Relaxed structures from a DFT study of MoF6 adsorbed on Si-terminated tetragonal MoSi2(112) precovered with 9.7 F per nm²

They can include metastable forms and reference structures, such as a clean host or a free molecule. Learned potentials proposed many of the starting structures, and made any amorphous part.

A slab (F18Mo25Si60, net moment 1.3 μB), relaxed in rev-vdW-DF2 with the first 48 atoms held:
103
Lattice="12.8556 0 0 -3.222 9.6417 0 0 0 27.5" pbc="T T F"
Si 3.178 3.18 6
Si 9.606 3.18 6
Si -0.039 6.394 6
Si 6.389 6.394 6
Si 3.172 9.608 6
Si 9.6 9.608 6
Si 5.609 2.397 6.673
Si 12.036 2.397 6.673
Si 2.392 5.611 6.673
Si 8.82 5.611 6.673
Si -0.825 8.825 6.673
Si 5.603 8.825 6.673
Mo 1.581 1.583 7.321
Mo 8.009 1.583 7.321
Mo 4.793 4.797 7.321
Mo 11.22 4.797 7.321
Mo 1.576 8.011 7.321
Mo 8.004 8.011 7.321
Si 3.982 0.769 7.968
Si 10.41 0.769 7.968
Si 0.765 3.983 7.968
Si 7.193 3.983 7.968
Si 3.977 7.197 7.968
Si 10.404 7.197 7.968
Si 3.196 3.199 8.641
Si 9.624 3.199 8.641
Si -0.02 6.413 8.641
Si 6.407 6.413 8.641
Si 3.191 9.627 8.641
Si 9.619 9.627 8.641
Mo 5.597 2.385 9.289
Mo 12.024 2.385 9.289
Mo 2.38 5.599 9.289
Mo 8.808 5.599 9.289
Mo -0.836 8.813 9.289
Mo 5.591 8.813 9.289
Si 1.57 1.571 9.937
Si 7.997 1.571 9.937
Si 4.781 4.785 9.937
Si 11.209 4.785 9.937
Si 1.564 7.999 9.937
Si 7.992 7.999 9.937
Si 4 0.787 10.609
Si 10.428 0.787 10.609
Si 0.784 4.001 10.609
Si 7.212 4.001 10.609
Si 3.995 7.215 10.609
Si 10.423 7.215 10.609
Mo 3.197 3.197 11.239
Mo 9.607 3.177 11.21
Mo -0.038 6.395 11.225
Mo 6.399 6.403 11.222
Mo 9.604 9.607 11.221
Mo 3.178 9.625 11.258
Si 2.404 5.601 11.847
Si 5.59 2.419 11.861
Si 5.604 8.816 11.857
Si 12.065 2.341 11.982
Si 8.823 5.597 11.969
Si -0.898 8.843 12.031
Si 1.649 1.65 12.535
Si 8.006 7.989 12.534
Si 8.013 1.576 12.733
Si 11.199 4.77 12.693
Si 1.561 8.018 12.678
Si 4.736 4.744 12.876
Mo 0.838 4.03 13.141
Mo 3.991 7.219 13.116
Mo 4.039 0.835 13.157
Mo 10.421 0.787 13.165
Mo 7.216 4.008 13.179
Mo -2.409 7.269 13.288
Si -0.042 6.31 13.718
Si 9.624 3.228 13.753
Si 6.346 6.419 13.765
Si 3.161 9.56 13.819
Si 3.09 3.088 14.022
Si 5.791 2.363 14.415
Si 2.49 5.645 14.425
Si 5.573 8.963 14.483
Si 8.926 9.009 14.497
Si 11.605 1.921 15.019
F -0.21 3.242 15.014
F -0.202 9.612 15.04
F 9.439 6.016 15.159
F 0.182 0.87 15.295
Si -1.099 8.227 15.346
Si 8.154 4.94 15.374
F 2.829 2.821 15.791
F 8.382 8.485 15.92
F 2.356 5.678 16.031
F 5.74 2.206 16.121
F 0.068 7.328 16.052
F 5.473 8.882 16.087
F 8.789 3.898 16.43
F 7.213 5.799 16.365
F 11.094 1.993 16.521
F 4.683 4.44 16.71
F -1.895 8.636 16.668
F 3.847 1.077 17.503
Mo 4.112 2.892 17.533
F 2.694 3.474 18.548
F 5.292 2.938 18.957

A slab (F18Mo25Si60, net moment 1.5 μB), relaxed in rev-vdW-DF2 with the first 48 atoms held:
103
Lattice="12.8556 0 0 -3.222 9.6417 0 0 0 27.5" pbc="T T F"
Si 3.178 3.18 6
Si 9.606 3.18 6
Si -0.039 6.394 6
Si 6.389 6.394 6
Si 3.172 9.608 6
Si 9.6 9.608 6
Si 5.609 2.397 6.673
Si 12.036 2.397 6.673
Si 2.392 5.611 6.673
Si 8.82 5.611 6.673
Si -0.825 8.825 6.673
Si 5.603 8.825 6.673
Mo 1.581 1.583 7.321
Mo 8.009 1.583 7.321
Mo 4.793 4.797 7.321
Mo 11.22 4.797 7.321
Mo 1.576 8.011 7.321
Mo 8.004 8.011 7.321
Si 3.982 0.769 7.968
Si 10.41 0.769 7.968
Si 0.765 3.983 7.968
Si 7.193 3.983 7.968
Si 3.977 7.197 7.968
Si 10.404 7.197 7.968
Si 3.196 3.199 8.641
Si 9.624 3.199 8.641
Si -0.02 6.413 8.641
Si 6.407 6.413 8.641
Si 3.191 9.627 8.641
Si 9.619 9.627 8.641
Mo 5.597 2.385 9.289
Mo 12.024 2.385 9.289
Mo 2.38 5.599 9.289
Mo 8.808 5.599 9.289
Mo -0.836 8.813 9.289
Mo 5.591 8.813 9.289
Si 1.57 1.571 9.937
Si 7.997 1.571 9.937
Si 4.781 4.785 9.937
Si 11.209 4.785 9.937
Si 1.564 7.999 9.937
Si 7.992 7.999 9.937
Si 4 0.787 10.609
Si 10.428 0.787 10.609
Si 0.784 4.001 10.609
Si 7.212 4.001 10.609
Si 3.995 7.215 10.609
Si 10.423 7.215 10.609
Mo 3.192 3.187 11.235
Mo 9.609 3.176 11.216
Mo 9.607 9.618 11.21
Mo -0.052 6.407 11.274
Mo 6.401 6.404 11.285
Mo 3.19 9.622 11.309
Si 2.371 5.624 11.848
Si 12.067 2.338 11.881
Si 5.615 2.357 11.897
Si 8.801 5.588 11.975
Si -0.906 8.826 12.017
Si 5.604 8.811 11.999
Si 1.613 1.617 12.542
Si 8.073 8.085 12.508
Si 8.062 1.599 12.555
Si 4.693 4.715 12.629
Si 1.502 7.988 12.628
Si 11.197 4.8 12.71
Mo 4.028 0.825 13.147
Mo 0.787 4.01 13.101
Mo 10.484 0.822 13.161
Mo 7.202 3.981 13.2
Mo 3.992 7.196 13.193
Mo 10.392 7.225 13.222
Si 9.561 3.162 13.731
Si 3.061 3.141 13.822
Si 6.226 6.161 13.783
Si 0.043 6.321 13.855
Si 2.952 9.439 13.904
Si 11.874 2.744 14.401
Si 9.207 9.308 14.411
Si 5.432 2.69 14.495
Si 2.495 5.542 14.469
F 0.763 0.736 14.943
Si -1.065 8.176 14.984
F 6.804 7.274 15.076
Si 5.197 8.229 15.078
F -0.028 9.479 15.071
F 6.115 9.62 15.058
F 9.255 6.012 15.207
F 6.824 0.404 15.326
Si 8.211 4.72 15.43
F 8.708 8.847 15.882
F 5.287 2.681 16.103
F -0.832 2.792 16.072
F 2.239 5.343 16.126
F 9.14 3.719 16.313
F -1.267 7.944 16.544
F 7.211 5.222 16.578
F 4.911 8.023 16.623
F 1.893 2.711 16.716
F -0.396 5.325 16.781
Mo 0.731 3.985 17.393
F -0.267 3.063 18.638
F 1.741 4.841 18.68

A slab (F18Mo25Si60, net moment 0.7 μB), relaxed in rev-vdW-DF2 with the first 48 atoms held:
103
Lattice="12.8556 0 0 -3.222 9.6417 0 0 0 27.5" pbc="T T F"
Si 3.178 3.18 6
Si 9.606 3.18 6
Si -0.039 6.394 6
Si 6.389 6.394 6
Si 3.172 9.608 6
Si 9.6 9.608 6
Si 5.609 2.397 6.673
Si 12.036 2.397 6.673
Si 2.392 5.611 6.673
Si 8.82 5.611 6.673
Si -0.825 8.825 6.673
Si 5.603 8.825 6.673
Mo 1.581 1.583 7.321
Mo 8.009 1.583 7.321
Mo 4.793 4.797 7.321
Mo 11.22 4.797 7.321
Mo 1.576 8.011 7.321
Mo 8.004 8.011 7.321
Si 3.982 0.769 7.968
Si 10.41 0.769 7.968
Si 0.765 3.983 7.968
Si 7.193 3.983 7.968
Si 3.977 7.197 7.968
Si 10.404 7.197 7.968
Si 3.196 3.199 8.641
Si 9.624 3.199 8.641
Si -0.02 6.413 8.641
Si 6.407 6.413 8.641
Si 3.191 9.627 8.641
Si 9.619 9.627 8.641
Mo 5.597 2.385 9.289
Mo 12.024 2.385 9.289
Mo 2.38 5.599 9.289
Mo 8.808 5.599 9.289
Mo -0.836 8.813 9.289
Mo 5.591 8.813 9.289
Si 1.57 1.571 9.937
Si 7.997 1.571 9.937
Si 4.781 4.785 9.937
Si 11.209 4.785 9.937
Si 1.564 7.999 9.937
Si 7.992 7.999 9.937
Si 4 0.787 10.609
Si 10.428 0.787 10.609
Si 0.784 4.001 10.609
Si 7.212 4.001 10.609
Si 3.995 7.215 10.609
Si 10.423 7.215 10.609
Mo 3.196 3.189 11.236
Mo 9.602 3.171 11.232
Mo 6.38 6.396 11.217
Mo 3.178 9.63 11.247
Mo -0.019 6.413 11.292
Mo 9.63 9.616 11.295
Si 5.589 8.824 11.85
Si 5.599 2.402 11.873
Si 2.381 5.598 11.873
Si 8.789 5.605 11.947
Si 12.044 2.368 11.97
Si -0.841 8.824 12.016
Si 1.657 1.645 12.535
Si 11.168 4.73 12.598
Si 1.623 8.053 12.568
Si 7.934 7.939 12.669
Si 7.989 1.571 12.761
Si 4.754 4.747 12.787
Mo 10.412 0.768 13.128
Mo 3.991 7.21 13.108
Mo 4.054 0.832 13.155
Mo 0.828 4.019 13.155
Mo 7.194 4.018 13.176
Mo -2.415 7.238 13.226
Si 9.549 3.284 13.769
Si -0.198 6.126 13.815
Si 6.331 6.41 13.778
Si 3.159 9.537 13.83
Si 9.386 9.461 13.863
Si 3.079 3.016 14.076
Si 2.726 5.436 14.41
Si 5.709 2.467 14.48
Si 5.668 8.865 14.469
Si 11.24 2.098 14.985
F -0.265 3.09 15.032
F 0.558 0.603 15.103
F 9.329 6.133 15.129
Si -1.101 8.245 15.109
F -0.126 9.592 15.079
Si 8.089 5.006 15.371
F 0.32 7.217 15.365
F 2.646 2.629 15.774
F 2.64 5.601 16.012
F 5.7 2.346 16.09
F 5.612 8.794 16.077
F 7.114 5.858 16.346
F 10.989 1.931 16.543
F 8.767 4.029 16.46
F -1.648 8.185 16.595
F 1.21 3.85 17.581
F 3.638 1.164 17.68
F 1.056 1.286 17.735
Mo 2.437 2.53 17.93
F 3.821 3.774 18.01
F 2.303 2.474 19.752

A slab (F18Mo25Si60, net moment 1.3 μB), relaxed in rev-vdW-DF2 with the first 48 atoms held:
103
Lattice="12.8556 0 0 -3.222 9.6417 0 0 0 27.5" pbc="T T F"
Si 3.178 3.18 6
Si 9.606 3.18 6
Si -0.039 6.394 6
Si 6.389 6.394 6
Si 3.172 9.608 6
Si 9.6 9.608 6
Si 5.609 2.397 6.673
Si 12.036 2.397 6.673
Si 2.392 5.611 6.673
Si 8.82 5.611 6.673
Si -0.825 8.825 6.673
Si 5.603 8.825 6.673
Mo 1.581 1.583 7.321
Mo 8.009 1.583 7.321
Mo 4.793 4.797 7.321
Mo 11.22 4.797 7.321
Mo 1.576 8.011 7.321
Mo 8.004 8.011 7.321
Si 3.982 0.769 7.968
Si 10.41 0.769 7.968
Si 0.765 3.983 7.968
Si 7.193 3.983 7.968
Si 3.977 7.197 7.968
Si 10.404 7.197 7.968
Si 3.196 3.199 8.641
Si 9.624 3.199 8.641
Si -0.02 6.413 8.641
Si 6.407 6.413 8.641
Si 3.191 9.627 8.641
Si 9.619 9.627 8.641
Mo 5.597 2.385 9.289
Mo 12.024 2.385 9.289
Mo 2.38 5.599 9.289
Mo 8.808 5.599 9.289
Mo -0.836 8.813 9.289
Mo 5.591 8.813 9.289
Si 1.57 1.571 9.937
Si 7.997 1.571 9.937
Si 4.781 4.785 9.937
Si 11.209 4.785 9.937
Si 1.564 7.999 9.937
Si 7.992 7.999 9.937
Si 4 0.787 10.609
Si 10.428 0.787 10.609
Si 0.784 4.001 10.609
Si 7.212 4.001 10.609
Si 3.995 7.215 10.609
Si 10.423 7.215 10.609
Mo 3.198 3.197 11.24
Mo 9.607 3.177 11.209
Mo -0.04 6.394 11.221
Mo 6.399 6.403 11.222
Mo 9.604 9.608 11.222
Mo 3.179 9.626 11.259
Si 2.404 5.602 11.846
Si 5.59 2.419 11.861
Si 5.604 8.816 11.857
Si 12.064 2.344 11.983
Si 8.825 5.596 11.971
Si -0.897 8.842 12.03
Si 1.649 1.65 12.536
Si 8.007 7.989 12.531
Si 8.013 1.577 12.734
Si 11.204 4.775 12.695
Si 1.558 8.015 12.688
Si 4.735 4.746 12.874
Mo 0.837 4.033 13.139
Mo 3.992 7.22 13.116
Mo 4.039 0.834 13.159
Mo 10.422 0.788 13.165
Mo 7.216 4.008 13.178
Mo -2.409 7.27 13.289
Si -0.031 6.327 13.718
Si 9.627 3.229 13.75
Si 6.345 6.417 13.765
Si 3.163 9.56 13.819
Si 3.083 3.088 14.019
Si 5.79 2.363 14.414
Si 2.459 5.676 14.425
Si 5.573 8.965 14.483
Si 8.922 9.006 14.495
Si 11.613 1.92 15.019
F -0.21 3.249 15.014
F -0.193 9.601 15.046
F 9.439 6.015 15.161
F 0.186 0.88 15.292
Si 8.154 4.938 15.375
Si -1.106 8.225 15.357
F 2.825 2.833 15.789
F 8.381 8.489 15.921
F 2.338 5.699 16.033
F 5.735 2.21 16.122
F 0.038 7.314 16.08
F 5.471 8.883 16.087
F 8.788 3.893 16.429
F 7.216 5.798 16.367
F 11.098 1.993 16.519
F 4.687 4.463 16.652
F -1.903 8.658 16.67
F 3.837 1.124 17.532
Mo 4.12 2.937 17.52
F 2.715 3.554 18.532
F 5.314 3.015 18.93

A slab (F18Mo25Si60, net moment 1.6 μB), relaxed in rev-vdW-DF2 with the first 48 atoms held:
103
Lattice="12.8556 0 0 -3.222 9.6417 0 0 0 27.5" pbc="T T F"
Si 3.178 3.18 6
Si 9.606 3.18 6
Si -0.039 6.394 6
Si 6.389 6.394 6
Si 3.172 9.608 6
Si 9.6 9.608 6
Si 5.609 2.397 6.673
Si 12.036 2.397 6.673
Si 2.392 5.611 6.673
Si 8.82 5.611 6.673
Si -0.825 8.825 6.673
Si 5.603 8.825 6.673
Mo 1.581 1.583 7.321
Mo 8.009 1.583 7.321
Mo 4.793 4.797 7.321
Mo 11.22 4.797 7.321
Mo 1.576 8.011 7.321
Mo 8.004 8.011 7.321
Si 3.982 0.769 7.968
Si 10.41 0.769 7.968
Si 0.765 3.983 7.968
Si 7.193 3.983 7.968
Si 3.977 7.197 7.968
Si 10.404 7.197 7.968
Si 3.196 3.199 8.641
Si 9.624 3.199 8.641
Si -0.02 6.413 8.641
Si 6.407 6.413 8.641
Si 3.191 9.627 8.641
Si 9.619 9.627 8.641
Mo 5.597 2.385 9.289
Mo 12.024 2.385 9.289
Mo 2.38 5.599 9.289
Mo 8.808 5.599 9.289
Mo -0.836 8.813 9.289
Mo 5.591 8.813 9.289
Si 1.57 1.571 9.937
Si 7.997 1.571 9.937
Si 4.781 4.785 9.937
Si 11.209 4.785 9.937
Si 1.564 7.999 9.937
Si 7.992 7.999 9.937
Si 4 0.787 10.609
Si 10.428 0.787 10.609
Si 0.784 4.001 10.609
Si 7.212 4.001 10.609
Si 3.995 7.215 10.609
Si 10.423 7.215 10.609
Mo 9.605 3.17 11.239
Mo -0.043 6.387 11.209
Mo 6.382 6.392 11.221
Mo 3.163 9.616 11.241
Mo 3.211 3.208 11.282
Mo 9.615 9.625 11.284
Si 5.596 2.402 11.886
Si 2.393 5.59 11.873
Si 5.587 8.815 11.931
Si 12.025 2.391 11.989
Si 8.823 5.608 11.971
Si -0.846 8.81 12.014
Si 1.625 1.623 12.502
Si 4.822 4.835 12.624
Si 7.963 7.97 12.642
Si 8.013 1.561 12.712
Si 11.228 4.789 12.652
Si 1.526 8.001 12.721
Mo 0.846 4.037 13.138
Mo 3.97 7.218 13.104
Mo 4.038 0.825 13.161
Mo 10.447 0.79 13.161
Mo 7.209 4.014 13.177
Mo -2.396 7.25 13.24
Si -0.062 6.364 13.724
Si 9.562 3.318 13.758
Si 6.443 6.382 13.767
Si 3.211 9.566 13.788
Si 9.449 9.477 13.858
Si 3.027 3.02 13.952
Si 5.935 2.234 14.439
Si 2.263 5.937 14.456
F 0.612 0.831 14.949
Si 11.357 2.27 14.912
Si 5.193 8.1 14.981
F -0.186 3.284 15.078
F 6.25 9.393 15.06
F 9.258 6.072 15.248
F -0.185 9.439 15.172
F 3.627 3.577 15.39
Si 8.056 4.913 15.422
Si -1.227 8.153 15.396
F 5.948 2.127 16.145
F 2.221 5.913 16.061
F -0.28 7.144 16.247
F 11.08 1.957 16.447
F 7.037 5.647 16.445
F 8.746 3.886 16.466
F 4.933 7.923 16.546
F -2.214 8.582 16.584
F 2.212 9.18 16.821
F 8.122 1.121 17.443
Mo 6.368 0.76 17.858
F 5.369 1.996 18.778
F 3.479 9.274 19.3

A slab (F18Mo25Si60), relaxed in rev-vdW-DF2 with the first 48 atoms held:
103
Lattice="12.8556 0 0 -3.222 9.6417 0 0 0 27.5" pbc="T T F"
Si 3.178 3.18 6
Si 9.606 3.18 6
Si -0.039 6.394 6
Si 6.389 6.394 6
Si 3.172 9.608 6
Si 9.6 9.608 6
Si 5.609 2.397 6.673
Si 12.036 2.397 6.673
Si 2.392 5.611 6.673
Si 8.82 5.611 6.673
Si -0.825 8.825 6.673
Si 5.603 8.825 6.673
Mo 1.581 1.583 7.321
Mo 8.009 1.583 7.321
Mo 4.793 4.797 7.321
Mo 11.22 4.797 7.321
Mo 1.576 8.011 7.321
Mo 8.004 8.011 7.321
Si 3.982 0.769 7.968
Si 10.41 0.769 7.968
Si 0.765 3.983 7.968
Si 7.193 3.983 7.968
Si 3.977 7.197 7.968
Si 10.404 7.197 7.968
Si 3.196 3.199 8.641
Si 9.624 3.199 8.641
Si -0.02 6.413 8.641
Si 6.407 6.413 8.641
Si 3.191 9.627 8.641
Si 9.619 9.627 8.641
Mo 5.597 2.385 9.289
Mo 12.024 2.385 9.289
Mo 2.38 5.599 9.289
Mo 8.808 5.599 9.289
Mo -0.836 8.813 9.289
Mo 5.591 8.813 9.289
Si 1.57 1.571 9.937
Si 7.997 1.571 9.937
Si 4.781 4.785 9.937
Si 11.209 4.785 9.937
Si 1.564 7.999 9.937
Si 7.992 7.999 9.937
Si 4 0.787 10.609
Si 10.428 0.787 10.609
Si 0.784 4.001 10.609
Si 7.212 4.001 10.609
Si 3.995 7.215 10.609
Si 10.423 7.215 10.609
Mo 3.2 3.191 11.248
Mo 9.602 3.171 11.233
Mo 6.378 6.395 11.221
Mo 3.177 9.629 11.249
Mo -0.02 6.412 11.297
Mo 9.631 9.614 11.298
Si 5.621 2.394 11.873
Si 2.375 5.615 11.881
Si 8.791 5.605 11.949
Si 5.588 8.822 11.852
Si 12.038 2.37 11.966
Si -0.839 8.816 12.019
Si 1.638 1.627 12.522
Si 11.167 4.731 12.601
Si 1.621 8.056 12.567
Si 4.779 4.779 12.749
Si 7.935 7.94 12.673
Si 7.995 1.57 12.763
Mo 4.05 0.83 13.15
Mo 10.412 0.768 13.125
Mo 0.833 4.014 13.149
Mo 3.988 7.211 13.122
Mo 7.198 4.018 13.182
Mo -2.413 7.24 13.232
Si 3.184 3.113 13.815
Si 9.556 3.286 13.776
Si -0.203 6.115 13.833
Si 6.335 6.416 13.791
Si 3.159 9.544 13.835
Si 9.38 9.458 13.878
Si 5.731 2.448 14.496
Si 2.732 5.435 14.458
Si 5.671 8.868 14.474
Si 11.258 2.098 14.972
F -0.231 3.062 15.014
F 3.073 0.013 15.084
F 9.318 6.155 15.125
Si -1.078 8.271 15.099
F 0.521 0.582 15.155
F 0.378 7.294 15.305
Si 8.095 5.016 15.375
F 5.622 2.334 16.103
F 2.627 5.445 16.067
F 5.615 8.805 16.083
F 7.113 5.858 16.352
F 11.018 1.903 16.527
F 8.773 4.037 16.461
F -1.195 5.202 16.616
F -1.604 8.207 16.593
F 0.612 3.832 17.866
F 0.562 6.452 18.09
Mo -0.64 5.082 18.415
F 10.993 3.739 18.714
F -1.925 6.324 18.871
F -0.042 4.967 20.151

A slab (F12Mo24Si60), relaxed in rev-vdW-DF2 with the first 48 atoms held:
96
Lattice="12.8556 0 0 -3.222 9.6417 0 0 0 27.5" pbc="T T F"
Si 3.178 3.18 6
Si 9.606 3.18 6
Si -0.039 6.394 6
Si 6.389 6.394 6
Si 3.172 9.608 6
Si 9.6 9.608 6
Si 5.609 2.397 6.673
Si 12.036 2.397 6.673
Si 2.392 5.611 6.673
Si 8.82 5.611 6.673
Si -0.825 8.825 6.673
Si 5.603 8.825 6.673
Mo 1.581 1.583 7.321
Mo 8.009 1.583 7.321
Mo 4.793 4.797 7.321
Mo 11.22 4.797 7.321
Mo 1.576 8.011 7.321
Mo 8.004 8.011 7.321
Si 3.982 0.769 7.968
Si 10.41 0.769 7.968
Si 0.765 3.983 7.968
Si 7.193 3.983 7.968
Si 3.977 7.197 7.968
Si 10.404 7.197 7.968
Si 3.196 3.199 8.641
Si 9.624 3.199 8.641
Si -0.02 6.413 8.641
Si 6.407 6.413 8.641
Si 3.191 9.627 8.641
Si 9.619 9.627 8.641
Mo 5.597 2.385 9.289
Mo 12.024 2.385 9.289
Mo 2.38 5.599 9.289
Mo 8.808 5.599 9.289
Mo -0.836 8.813 9.289
Mo 5.591 8.813 9.289
Si 1.57 1.571 9.937
Si 7.997 1.571 9.937
Si 4.781 4.785 9.937
Si 11.209 4.785 9.937
Si 1.564 7.999 9.937
Si 7.992 7.999 9.937
Si 4 0.787 10.609
Si 10.428 0.787 10.609
Si 0.784 4.001 10.609
Si 7.212 4.001 10.609
Si 3.995 7.215 10.609
Si 10.423 7.215 10.609
Mo 9.6 3.179 11.218
Mo -0.038 6.396 11.228
Mo 6.397 6.393 11.228
Mo 9.605 9.606 11.221
Mo 3.202 3.196 11.252
Mo 3.173 9.628 11.263
Si 5.609 2.399 11.836
Si 2.387 5.624 11.85
Si 5.602 8.821 11.857
Si 12.057 2.344 11.981
Si 8.832 5.597 11.951
Si -0.895 8.829 12.016
Si 1.629 1.63 12.523
Si 8.008 7.985 12.543
Si 8.026 1.576 12.739
Si 11.202 4.777 12.702
Si 1.56 8.012 12.711
Si 4.789 4.808 12.766
Mo 0.83 4.025 13.135
Mo 3.994 7.217 13.111
Mo 4.028 0.828 13.184
Mo 10.424 0.784 13.164
Mo 7.226 4.023 13.218
Mo -2.401 7.266 13.291
Si -0.01 6.311 13.734
Si 3.151 3.173 13.815
Si 9.644 3.229 13.765
Si 6.372 6.457 13.787
Si 3.179 9.553 13.833
Si 5.706 2.416 14.281
Si 2.555 5.602 14.447
Si 5.602 8.931 14.489
Si 8.941 9.018 14.495
Si 11.598 1.92 15.015
F -0.2 3.229 15.018
F -0.217 9.617 15.072
F 9.46 6.048 15.182
F 0.189 0.856 15.287
Si 8.196 4.959 15.399
Si -1.092 8.208 15.354
F 8.386 8.488 15.914
F 2.489 5.552 16.058
F 0.088 7.332 16.073
F 5.491 8.869 16.094
F 8.851 3.924 16.45
F 7.219 5.773 16.394
F 11.106 1.979 16.525
F -1.899 8.6 16.676
